Relaxed crystal structures

Fe2O3 (C2), relaxed in r2SCAN:
{"group": "C2", "cell": {"a": 8.354, "b": 8.366, "c": 6.44, "beta": 107.4}, "sites": [["Fe", "2a", 0, 0.012, 0], ["Fe", "2b", 0, 0.9014, 0.5], ["Fe", "4c", 0.682, 0.1605, 0.1735], ["Fe", "4c", 0.5852, 0.787, 0.3067], ["Fe", "4c", 0.3343, 0.0386, 0.3172], ["O", "4c", 0.758, 1.0348, 0.9916], ["O", "2a", 0, 0.7834, 0], ["O", "2a", 0, 0.2578, 0], ["O", "4c", 0.0894, 0.0365, 0.3277], ["O", "4c", 0.8276, 0.7694, 0.3543], ["O", "4c", 0.8499, 0.2941, 0.3461], ["O", "4c", 0.5808, 1.0258, 0.3357]]}

Fe2O3 (Cm), relaxed in r2SCAN:
{"group": "Cm", "cell": {"a": 10.22, "b": 5.9, "c": 8.8, "beta": 124.5}, "sites": [["Fe", "2a", 0.5, 0, 0], ["Fe", "4b", 0.2444, 0.2555, -0.0057], ["Fe", "2a", 0.1205, 0, 0.2495], ["Fe", "2a", 0.8339, 0, 0.3608], ["Fe", "2a", 0.5233, 0, 0.415], ["Fe", "2a", 0.1683, 0, 0.636], ["Fe", "2a", 0.8825, 0, 0.7558], ["O", "2a", 0.4055, 0, 0.1501], ["O", "2a", 0.9008, 0, 0.1582], ["O", "4b", 0.1676, 0.2655, 0.1666], ["O", "2a", 0.2403, 0, 0.4927], ["O", "2a", 0.7434, 0, 0.4996], ["O", "4b", 0.4981, 0.2729, 0.4947], ["O", "2a", 0.0996, 0, 0.8434], ["O", "4b", 0.8326, 0.2646, 0.8374], ["O", "2a", 0.6007, 0, 0.8702]]}
